Relaxed structures from a DFT study of interstitial O at the 1/2⟨110⟩ edge dislocation in Al (Fm-3m)

They can include metastable forms and reference structures, such as a clean host or a free molecule. Learned potentials proposed many of the starting structures, and made any amorphous part.

The defect in the dipole's cell (Al744O), relaxed in PBEsol with the first 502 atoms held:
745
Lattice="44.2214 0 0 0.0733 27.8419 2.4589 0 0 9.8355" pbc="T T T"
Al 5.705 1.381 0.748
Al 17.616 1.38 0.744
Al 8.663 1.494 0.717
Al 11.652 1.538 0.703
Al 14.649 1.497 0.713
Al 41.128 0.952 0.814
Al 44.054 1.094 0.795
Al 2.763 1.239 0.775
Al 29.549 7.71 0.784
Al 32.38 7.662 0.786
Al 35.214 7.672 0.785
Al 38.047 7.735 0.78
Al 26.724 7.805 0.781
Al 40.875 7.838 0.775
Al 23.913 7.932 0.781
Al 43.688 7.966 0.775
Al 2.254 8.104 0.787
Al 21.132 8.079 0.795
Al 18.395 8.247 0.841
Al 4.997 8.258 0.827
Al 7.69 8.405 0.917
Al 15.707 8.394 0.939
Al 10.361 8.413 1.019
Al 13.035 8.398 1.031
Al 7.086 3.719 1.524
Al 16.238 3.718 1.517
Al 10.112 3.793 1.476
Al 13.195 3.79 1.47
Al 36.697 3.073 1.636
Al 39.597 3.172 1.621
Al 42.499 3.298 1.605
Al 1.188 3.435 1.587
Al 22.164 3.411 1.589
Al 4.118 3.578 1.564
Al 19.221 3.568 1.561
Al 30.992 10.008 1.591
Al 33.796 9.988 1.591
Al 36.602 10.023 1.591
Al 28.193 10.083 1.593
Al 39.405 10.11 1.591
Al 25.406 10.202 1.598
Al 42.198 10.234 1.595
Al 0.751 10.38 1.605
Al 22.637 10.352 1.61
Al 3.505 10.539 1.625
Al 19.889 10.521 1.634
Al 41.995 17.297 1.618
Al 0.529 17.454 1.637
Al 3.306 17.599 1.646
Al 6.101 17.719 1.649
Al 17.312 17.719 1.646
Al 8.904 17.8 1.65
Al 11.71 17.828 1.65
Al 14.514 17.8 1.649
Al 6.241 10.697 1.658
Al 17.155 10.689 1.668
Al 8.977 10.79 1.696
Al 11.7 10.8 1.716
Al 14.421 10.78 1.704
Al 11.655 6.036 2.095
Al 8.524 6.027 2.199
Al 14.783 6.018 2.173
Al 5.454 5.922 2.335
Al 17.883 5.912 2.322
Al 32.364 5.342 2.441
Al 35.23 5.352 2.439
Al 38.097 5.42 2.431
Al 26.625 5.492 2.425
Al 40.967 5.527 2.42
Al 23.745 5.62 2.411
Al 43.842 5.652 2.407
Al 2.512 5.784 2.388
Al 20.845 5.761 2.386
Al 35.186 12.332 2.396
Al 37.968 12.394 2.403
Al 40.745 12.508 2.413
Al 43.51 12.657 2.426
Al 2.047 12.819 2.445
Al 21.346 12.799 2.448
Al 40.5 19.578 2.42
Al 1.468 26.739 2.443
Al 4.394 26.88 2.424
Al 7.321 27.003 2.404
Al 16.133 27.007 2.401
Al 4.802 12.976 2.467
Al 18.598 12.964 2.473
Al 7.563 13.094 2.491
Al 10.326 13.146 2.512
Al 13.083 13.143 2.515
Al 15.841 13.085 2.497
Al 43.249 19.729 2.456
Al 1.818 19.867 2.466
Al 4.633 19.992 2.464
Al 7.463 20.091 2.46
Al 10.297 20.148 2.455
Al 13.13 20.15 2.454
Al 15.961 20.096 2.456
Al 42.76 26.595 2.463
Al 1.297 1.166 3.244
Al 4.233 1.311 3.221
Al 19.095 1.305 3.219
Al 7.181 1.444 3.191
Al 16.135 1.446 3.186
Al 10.153 1.526 3.166
Al 13.155 1.528 3.164
Al 30.964 7.679 3.245
Al 33.797 7.66 3.245
Al 36.631 7.697 3.241
Al 28.135 7.753 3.241
Al 39.463 7.782 3.236
Al 25.316 7.866 3.239
Al 42.284 7.9 3.233
Al 0.865 8.034 3.237
Al 22.517 8.003 3.244
Al 39.321 14.789 3.223
Al 42.077 14.936 3.246
Al 39.665 0.886 3.283
Al 42.591 1.023 3.263
Al 3.632 8.179 3.261
Al 19.757 8.16 3.271
Al 6.349 8.34 3.325
Al 17.047 8.333 3.343
Al 0.611 15.098 3.266
Al 20.027 15.244 3.281
Al 3.373 15.255 3.282
Al 6.145 15.385 3.292
Al 17.263 15.379 3.293
Al 8.927 15.467 3.3
Al 11.709 15.494 3.305
Al 14.488 15.464 3.302
Al 41.551 21.98 3.324
Al 0.233 22.114 3.297
Al 3.112 22.243 3.283
Al 5.983 22.359 3.272
Al 8.851 22.444 3.263
Al 14.583 22.448 3.261
Al 17.453 22.364 3.269
Al 11.717 22.477 3.258
Al 9.027 8.428 3.433
Al 11.697 8.394 3.499
Al 14.37 8.41 3.452
Al 11.652 3.796 3.923
Al 2.65 3.506 4.036
Al 20.697 3.488 4.035
Al 17.735 3.647 4
Al 5.596 3.651 4.005
Al 8.59 3.769 3.958
Al 14.726 3.768 3.95
Al 32.394 9.991 4.05
Al 35.199 9.999 4.049
Al 38.005 10.061 4.05
Al 38.147 3.118 4.088
Al 41.047 3.233 4.072
Al 43.952 3.366 4.055
Al 29.592 10.04 4.051
Al 26.798 10.138 4.054
Al 40.803 10.168 4.051
Al 24.019 10.274 4.062
Al 43.587 10.305 4.057
Al 21.261 10.434 4.079
Al 2.13 10.458 4.072
Al 4.874 10.62 4.099
Al 18.521 10.609 4.109
Al 15.787 10.747 4.146
Al 7.609 10.757 4.136
Al 40.625 17.216 4.063
Al 43.371 17.377 4.088
Al 1.915 17.529 4.102
Al 4.702 17.663 4.107
Al 18.706 17.662 4.103
Al 7.502 17.765 4.108
Al 10.307 17.821 4.109
Al 13.113 17.821 4.108
Al 15.914 17.766 4.107
Al 42.873 24.327 4.119
Al 1.567 24.467 4.101
Al 4.472 24.598 4.084
Al 7.372 24.71 4.068
Al 16.072 24.715 4.065
Al 10.271 24.779 4.057
Al 13.17 24.782 4.056
Al 10.341 10.801 4.169
Al 13.059 10.794 4.173
Al 10.096 6.039 4.586
Al 13.213 6.032 4.57
Al 6.968 5.985 4.738
Al 16.353 5.978 4.715
Al 19.376 5.836 4.822
Al 3.973 5.853 4.828
Al 11.724 27.094 4.846
Al 33.797 5.339 4.899
Al 36.663 5.38 4.894
Al 39.532 5.47 4.885
Al 25.187 5.554 4.878
Al 42.403 5.588 4.873
Al 1.063 5.718 4.858
Al 22.299 5.689 4.859
Al 36.577 12.356 4.858
Al 39.358 12.445 4.867
Al 42.129 12.58 4.878
Al 0.669 12.738 4.894
Al 22.72 12.714 4.894
Al 3.424 12.899 4.914
Al 19.973 12.884 4.919
Al 6.181 13.042 4.938
Al 17.221 13.032 4.944
Al 41.868 19.656 4.902
Al 0.419 19.799 4.922
Al 3.223 19.931 4.925
Al 6.047 20.046 4.921
Al 17.374 20.05 4.917
Al 8.88 20.126 4.916
Al 14.546 20.129 4.914
Al 11.713 20.156 4.913
Al 41.292 26.522 4.933
Al 44.226 26.667 4.911
Al 2.931 26.811 4.892
Al 5.857 26.946 4.872
Al 17.601 26.947 4.871
Al 8.787 27.05 4.854
Al 14.664 27.054 4.852
Al 8.945 13.128 4.961
Al 14.462 13.121 4.967
Al 11.705 13.151 4.976
Al 8.663 1.494 5.635
Al 11.652 1.538 5.621
Al 14.649 1.497 5.631
Al 41.128 0.952 5.732
Al 44.054 1.094 5.713
Al 2.763 1.239 5.692
Al 5.705 1.381 5.666
Al 17.616 1.38 5.662
Al 29.549 7.71 5.702
Al 32.38 7.662 5.704
Al 35.214 7.672 5.702
Al 38.047 7.735 5.698
Al 26.724 7.805 5.698
Al 40.875 7.838 5.693
Al 23.913 7.932 5.698
Al 43.688 7.966 5.693
Al 2.254 8.104 5.704
Al 21.132 8.079 5.712
Al 4.997 8.258 5.745
Al 37.939 14.733 5.67
Al 40.7 14.858 5.694
Al 43.454 15.017 5.716
Al 1.99 15.178 5.734
Al 4.758 15.325 5.746
Al 18.647 15.317 5.747
Al 1.674 22.179 5.749
Al 4.548 22.304 5.736
Al 7.418 22.407 5.726
Al 16.018 22.412 5.723
Al 10.284 22.468 5.719
Al 13.15 22.47 5.718
Al 18.395 8.247 5.759
Al 7.69 8.405 5.835
Al 7.536 15.433 5.756
Al 15.876 15.428 5.757
Al 10.318 15.488 5.762
Al 13.099 15.486 5.763
Al 43.008 22.048 5.767
Al 10.361 8.413 5.937
Al 13.035 8.397 5.948
Al 15.707 8.394 5.856
Al 7.086 3.719 6.442
Al 16.238 3.718 6.435
Al 10.112 3.792 6.393
Al 13.195 3.789 6.388
Al 39.597 3.172 6.539
Al 42.499 3.298 6.522
Al 1.188 3.435 6.505
Al 22.164 3.411 6.507
Al 4.118 3.578 6.481
Al 19.221 3.568 6.479
Al 30.992 10.008 6.509
Al 33.796 9.988 6.508
Al 36.602 10.023 6.508
Al 28.193 10.083 6.511
Al 39.405 10.11 6.509
Al 25.406 10.202 6.516
Al 42.198 10.234 6.512
Al 0.751 10.38 6.522
Al 22.637 10.352 6.528
Al 3.505 10.539 6.543
Al 41.995 17.297 6.536
Al 5.922 24.658 6.534
Al 17.525 24.662 6.532
Al 8.822 24.752 6.52
Al 11.72 24.79 6.514
Al 14.621 24.756 6.518
Al 36.697 3.073 6.554
Al 19.889 10.521 6.552
Al 6.241 10.697 6.576
Al 17.155 10.689 6.586
Al 8.977 10.79 6.614
Al 11.7 10.8 6.634
Al 14.421 10.78 6.622
Al 0.529 17.454 6.555
Al 3.306 17.599 6.564
Al 6.101 17.719 6.567
Al 17.312 17.719 6.564
Al 8.904 17.8 6.567
Al 11.71 17.828 6.567
Al 14.514 17.8 6.566
Al 41.407 24.255 6.591
Al 0.112 24.398 6.568
Al 3.02 24.534 6.551
Al 11.655 6.036 7.013
Al 8.525 6.027 7.116
Al 14.782 6.018 7.09
Al 17.883 5.912 7.24
Al 38.097 5.42 7.349
Al 26.625 5.492 7.343
Al 40.967 5.527 7.338
Al 23.745 5.62 7.328
Al 43.842 5.652 7.325
Al 2.512 5.784 7.306
Al 20.845 5.761 7.304
Al 5.454 5.922 7.253
Al 35.186 12.332 7.314
Al 37.968 12.394 7.321
Al 40.745 12.508 7.331
Al 43.51 12.657 7.344
Al 40.499 19.578 7.338
Al 4.394 26.88 7.342
Al 7.321 27.003 7.321
Al 16.133 27.007 7.319
Al 10.255 27.081 7.307
Al 13.195 27.084 7.307
Al 32.364 5.342 7.358
Al 35.23 5.352 7.356
Al 2.047 12.819 7.362
Al 21.346 12.799 7.365
Al 4.802 12.976 7.385
Al 18.598 12.964 7.391
Al 7.563 13.094 7.408
Al 10.326 13.146 7.43
Al 13.083 13.143 7.433
Al 15.841 13.085 7.415
Al 43.249 19.729 7.374
Al 1.818 19.867 7.383
Al 4.633 19.992 7.382
Al 7.463 20.091 7.377
Al 10.297 20.148 7.373
Al 13.13 20.15 7.372
Al 15.961 20.096 7.374
Al 42.76 26.595 7.38
Al 1.468 26.739 7.361
Al 4.233 1.311 8.139
Al 19.095 1.305 8.136
Al 7.181 1.444 8.108
Al 16.135 1.446 8.104
Al 10.153 1.526 8.083
Al 13.154 1.528 8.081
Al 39.321 14.789 8.141
Al 39.665 0.886 8.2
Al 42.591 1.023 8.18
Al 1.297 1.166 8.161
Al 30.964 7.68 8.162
Al 33.797 7.66 8.162
Al 36.631 7.697 8.159
Al 28.135 7.753 8.158
Al 39.463 7.782 8.153
Al 25.316 7.866 8.156
Al 42.284 7.9 8.15
Al 0.865 8.034 8.155
Al 22.518 8.003 8.161
Al 3.632 8.179 8.178
Al 19.757 8.159 8.188
Al 6.349 8.34 8.242
Al 42.077 14.936 8.164
Al 0.611 15.098 8.184
Al 20.027 15.244 8.198
Al 3.373 15.255 8.199
Al 6.145 15.385 8.21
Al 17.263 15.379 8.211
Al 8.927 15.467 8.218
Al 11.709 15.494 8.223
Al 14.488 15.464 8.22
Al 41.551 21.98 8.242
Al 0.233 22.114 8.215
Al 3.112 22.243 8.201
Al 5.983 22.359 8.19
Al 8.851 22.444 8.18
Al 14.583 22.448 8.178
Al 17.453 22.364 8.187
Al 11.717 22.477 8.176
Al 17.047 8.334 8.26
Al 9.026 8.428 8.35
Al 11.697 8.394 8.416
Al 14.37 8.41 8.369
Al 11.652 3.796 8.841
Al 17.735 3.647 8.917
Al 5.597 3.651 8.922
Al 8.59 3.769 8.875
Al 14.726 3.768 8.867
Al 38.147 3.118 9.005
Al 41.047 3.233 8.989
Al 43.952 3.366 8.972
Al 2.649 3.506 8.953
Al 20.697 3.488 8.953
Al 29.592 10.04 8.968
Al 32.394 9.991 8.967
Al 35.199 9.999 8.967
Al 26.798 10.138 8.971
Al 38.005 10.061 8.967
Al 40.803 10.168 8.969
Al 24.019 10.274 8.979
Al 43.587 10.305 8.975
Al 21.261 10.434 8.996
Al 2.13 10.458 8.99
Al 4.874 10.62 9.017
Al 18.522 10.609 9.026
Al 40.625 17.216 8.98
Al 43.371 17.377 9.005
Al 1.915 17.529 9.019
Al 4.702 17.663 9.024
Al 18.706 17.662 9.021
Al 7.502 17.765 9.025
Al 10.307 17.821 9.026
Al 13.113 17.821 9.025
Al 15.914 17.766 9.024
Al 42.874 24.327 9.037
Al 1.567 24.467 9.018
Al 4.472 24.598 9.001
Al 7.372 24.71 8.985
Al 16.072 24.715 8.983
Al 10.271 24.779 8.975
Al 13.17 24.782 8.974
Al 15.787 10.747 9.063
Al 7.609 10.757 9.053
Al 10.341 10.801 9.086
Al 13.059 10.794 9.09
Al 10.095 6.039 9.503
Al 13.213 6.032 9.488
Al 16.352 5.978 9.631
Al 19.376 5.836 9.739
Al 3.973 5.853 9.745
Al 6.968 5.985 9.654
Al 33.797 5.339 9.816
Al 36.663 5.38 9.811
Al 39.532 5.47 9.802
Al 25.187 5.554 9.795
Al 42.403 5.588 9.79
Al 1.063 5.718 9.775
Al 22.299 5.689 9.777
Al 36.577 12.356 9.776
Al 39.358 12.445 9.784
Al 42.129 12.58 9.795
Al 0.669 12.738 9.811
Al 22.72 12.714 9.812
Al 3.424 12.899 9.832
Al 19.973 12.884 9.837
Al 41.868 19.656 9.819
Al 0.419 19.799 9.839
Al 3.223 19.932 9.842
Al 6.047 20.046 9.838
Al 17.374 20.05 9.834
Al 8.88 20.126 9.833
Al 14.546 20.129 9.831
Al 11.713 20.156 9.83
Al 44.226 26.667 9.828
Al 2.931 26.811 9.81
Al 5.857 26.946 9.79
Al 17.601 26.948 9.788
Al 8.787 27.05 9.771
Al 11.724 27.094 9.764
Al 14.664 27.054 9.77
Al 6.181 13.042 9.855
Al 17.221 13.032 9.861
Al 8.945 13.128 9.878
Al 14.462 13.122 9.884
Al 11.705 13.151 9.893
Al 41.292 26.522 9.85
Al 37.939 14.733 10.587
Al 40.7 14.858 10.611
Al 43.454 15.017 10.633
Al 7.418 22.407 10.643
Al 16.018 22.412 10.64
Al 10.284 22.468 10.636
Al 13.15 22.47 10.635
Al 1.99 15.178 10.651
Al 4.758 15.325 10.664
Al 18.647 15.317 10.664
Al 7.536 15.433 10.673
Al 15.876 15.428 10.674
Al 10.318 15.488 10.68
Al 13.099 15.486 10.681
Al 43.008 22.048 10.684
Al 1.674 22.179 10.666
Al 4.548 22.304 10.654
Al 17.525 24.662 11.449
Al 8.822 24.751 11.437
Al 11.72 24.79 11.431
Al 14.621 24.756 11.435
Al 41.407 24.255 11.508
Al 0.112 24.398 11.485
Al 3.02 24.534 11.468
Al 5.922 24.658 11.452
Al 10.255 27.081 12.225
Al 13.195 27.084 12.224
Al 29.398 0.799 0.841
Al 38.206 0.829 0.835
Al 26.462 0.916 0.822
Al 23.519 1.067 0.799
Al 20.572 1.226 0.774
Al 32.334 0.73 0.853
Al 35.276 0.748 0.853
Al 31.074 17.02 1.531
Al 33.793 17.007 1.523
Al 33.801 3.029 1.644
Al 27.997 3.139 1.624
Al 30.901 3.054 1.639
Al 25.086 3.264 1.61
Al 36.519 17.03 1.551
Al 28.334 17.089 1.57
Al 39.255 17.138 1.587
Al 25.603 17.265 1.599
Al 22.859 17.44 1.624
Al 20.095 17.596 1.64
Al 32.449 19.412 2.205
Al 35.119 19.385 2.238
Al 29.776 19.387 2.267
Al 37.796 19.424 2.343
Al 29.498 5.394 2.436
Al 32.406 12.322 2.394
Al 29.627 12.37 2.4
Al 26.853 12.476 2.408
Al 24.093 12.627 2.424
Al 27.092 19.534 2.391
Al 24.36 19.711 2.436
Al 22.011 26.726 2.445
Al 19.069 26.879 2.423
Al 21.589 19.866 2.455
Al 18.783 19.995 2.458
Al 30.894 26.305 2.537
Al 33.906 26.29 2.542
Al 36.878 26.34 2.519
Al 27.923 26.413 2.51
Al 39.826 26.454 2.488
Al 24.96 26.566 2.468
Al 22.047 1.147 3.245
Al 31.038 14.675 3.188
Al 33.797 14.661 3.181
Al 36.558 14.694 3.201
Al 28.277 14.756 3.211
Al 25.522 14.902 3.232
Al 33.805 0.727 3.313
Al 30.868 0.762 3.308
Al 36.743 0.783 3.304
Al 27.93 0.858 3.29
Al 24.991 0.99 3.269
Al 22.777 15.077 3.258
Al 26.112 21.949 3.333
Al 23.205 22.108 3.293
Al 20.326 22.246 3.281
Al 29.165 21.794 3.41
Al 38.59 21.846 3.394
Al 35.513 21.778 3.525
Al 32.448 21.777 3.594
Al 29.705 17.043 4.005
Al 32.434 17.005 3.98
Al 35.153 17.01 3.994
Al 37.889 17.073 4.029
Al 26.967 17.17 4.043
Al 32.352 3.034 4.104
Al 35.251 3.045 4.099
Al 29.45 3.093 4.096
Al 26.542 3.2 4.079
Al 23.627 3.337 4.059
Al 24.232 17.353 4.072
Al 21.479 17.52 4.092
Al 39.937 24.185 4.148
Al 24.828 24.307 4.129
Al 21.895 24.461 4.1
Al 18.98 24.601 4.081
Al 30.851 24.022 4.203
Al 33.945 24.032 4.24
Al 27.807 24.139 4.176
Al 36.968 24.066 4.187
Al 31.098 19.397 4.688
Al 33.777 19.399 4.671
Al 36.451 19.387 4.747
Al 28.435 19.439 4.799
Al 39.138 19.497 4.847
Al 28.063 5.438 4.892
Al 30.931 5.361 4.899
Al 31.016 12.338 4.854
Al 33.796 12.319 4.852
Al 28.239 12.415 4.862
Al 25.471 12.546 4.873
Al 25.722 19.62 4.872
Al 22.973 19.788 4.907
Al 20.188 19.935 4.918
Al 26.44 26.489 4.944
Al 23.486 26.647 4.916
Al 20.54 26.805 4.892
Al 32.395 26.287 4.994
Al 35.395 26.308 4.994
Al 29.412 26.37 4.969
Al 38.353 26.392 4.962
Al 32.42 14.657 5.641
Al 35.176 14.671 5.649
Al 26.456 0.921 5.74
Al 23.52 1.067 5.715
Al 20.572 1.227 5.691
Al 29.659 14.705 5.656
Al 26.895 14.817 5.679
Al 24.149 14.991 5.706
Al 21.402 15.162 5.729
Al 21.768 22.179 5.748
Al 18.888 22.309 5.733
Al 32.346 0.739 5.774
Al 35.277 0.748 5.768
Al 29.398 0.804 5.763
Al 38.207 0.831 5.753
Al 27.609 21.844 5.816
Al 40.084 21.91 5.808
Al 24.648 22.027 5.761
Al 37.058 21.8 5.919
Al 30.97 21.762 5.97
Al 33.998 21.778 6.041
Al 31.082 17.004 6.444
Al 33.792 17.01 6.445
Al 27.996 3.14 6.546
Al 25.085 3.267 6.529
Al 36.519 17.03 6.469
Al 28.327 17.068 6.48
Al 39.254 17.138 6.505
Al 25.602 17.266 6.517
Al 22.858 17.439 6.541
Al 20.438 24.533 6.549
Al 33.803 3.032 6.562
Al 30.902 3.054 6.559
Al 20.094 17.595 6.557
Al 38.455 24.118 6.625
Al 26.329 24.213 6.599
Al 23.362 24.385 6.57
O 29.276 22.272 6.709
Al 32.387 24.033 6.685
Al 35.469 24.042 6.681
Al 29.346 24.177 6.665
Al 32.434 19.434 7.116
Al 29.77 19.287 7.226
Al 35.117 19.381 7.16
Al 32.406 12.321 7.312
Al 29.627 12.371 7.315
Al 26.854 12.475 7.325
Al 24.093 12.628 7.341
Al 37.792 19.426 7.261
Al 27.088 19.534 7.302
Al 19.07 26.879 7.341
Al 29.497 5.396 7.353
Al 24.36 19.71 7.355
Al 21.588 19.868 7.373
Al 18.782 19.994 7.377
Al 36.883 26.345 7.44
Al 27.915 26.433 7.423
Al 39.825 26.454 7.406
Al 24.965 26.564 7.388
Al 22.009 26.728 7.363
Al 30.915 26.332 7.46
Al 33.897 26.287 7.456
Al 31.038 14.68 8.109
Al 33.796 14.663 8.101
Al 36.557 14.695 8.119
Al 28.279 14.758 8.132
Al 33.81 0.731 8.233
Al 30.87 0.755 8.228
Al 36.74 0.78 8.221
Al 27.926 0.852 8.211
Al 24.99 0.99 8.187
Al 22.047 1.146 8.163
Al 25.523 14.901 8.151
Al 22.777 15.078 8.177
Al 23.218 22.109 8.214
Al 20.327 22.246 8.198
Al 38.589 21.847 8.31
Al 26.136 21.947 8.251
Al 32.385 21.798 8.515
Al 35.497 21.774 8.461
Al 29.329 21.78 8.564
Al 29.705 17.037 8.937
Al 32.43 17.019 8.902
Al 35.15 17.013 8.912
Al 37.887 17.073 8.946
Al 32.353 3.032 9.021
Al 35.251 3.046 9.019
Al 29.449 3.089 9.01
Al 26.542 3.199 8.995
Al 23.627 3.336 8.977
Al 26.969 17.17 8.96
Al 24.233 17.355 8.988
Al 21.48 17.523 9.009
Al 24.842 24.304 9.039
Al 21.898 24.461 9.018
Al 18.98 24.601 8.998
Al 33.923 24.026 9.139
Al 27.83 24.145 9.111
Al 36.965 24.064 9.111
Al 39.936 24.185 9.064
Al 30.85 24.063 9.177
Al 31.1 19.429 9.612
Al 33.774 19.419 9.573
Al 28.422 19.438 9.716
Al 36.452 19.384 9.667
Al 28.063 5.438 9.806
Al 30.931 5.361 9.814
Al 31.017 12.34 9.773
Al 33.796 12.321 9.77
Al 28.239 12.416 9.781
Al 25.472 12.549 9.792
Al 39.138 19.497 9.764
Al 25.728 19.626 9.798
Al 22.981 19.795 9.826
Al 20.189 19.934 9.835
Al 23.488 26.646 9.832
Al 20.539 26.805 9.811
Al 32.403 26.292 9.918
Al 35.39 26.304 9.906
Al 29.406 26.365 9.911
Al 38.354 26.392 9.882
Al 26.444 26.486 9.858
Al 29.659 14.704 10.581
Al 32.418 14.664 10.558
Al 35.177 14.671 10.566
Al 26.898 14.822 10.6
Al 24.15 14.991 10.621
Al 21.403 15.163 10.647
Al 40.085 21.91 10.724
Al 24.673 22.036 10.688
Al 21.768 22.181 10.662
Al 18.889 22.309 10.651
Al 37.06 21.796 10.839
Al 27.623 21.874 10.771
Al 30.888 21.791 11.008
Al 33.95 21.777 10.955
Al 38.46 24.119 11.543
Al 26.311 24.222 11.525
Al 23.363 24.384 11.487
Al 20.435 24.534 11.467
Al 32.41 24.033 11.618
Al 35.456 24.034 11.586
Al 29.315 24.071 11.584
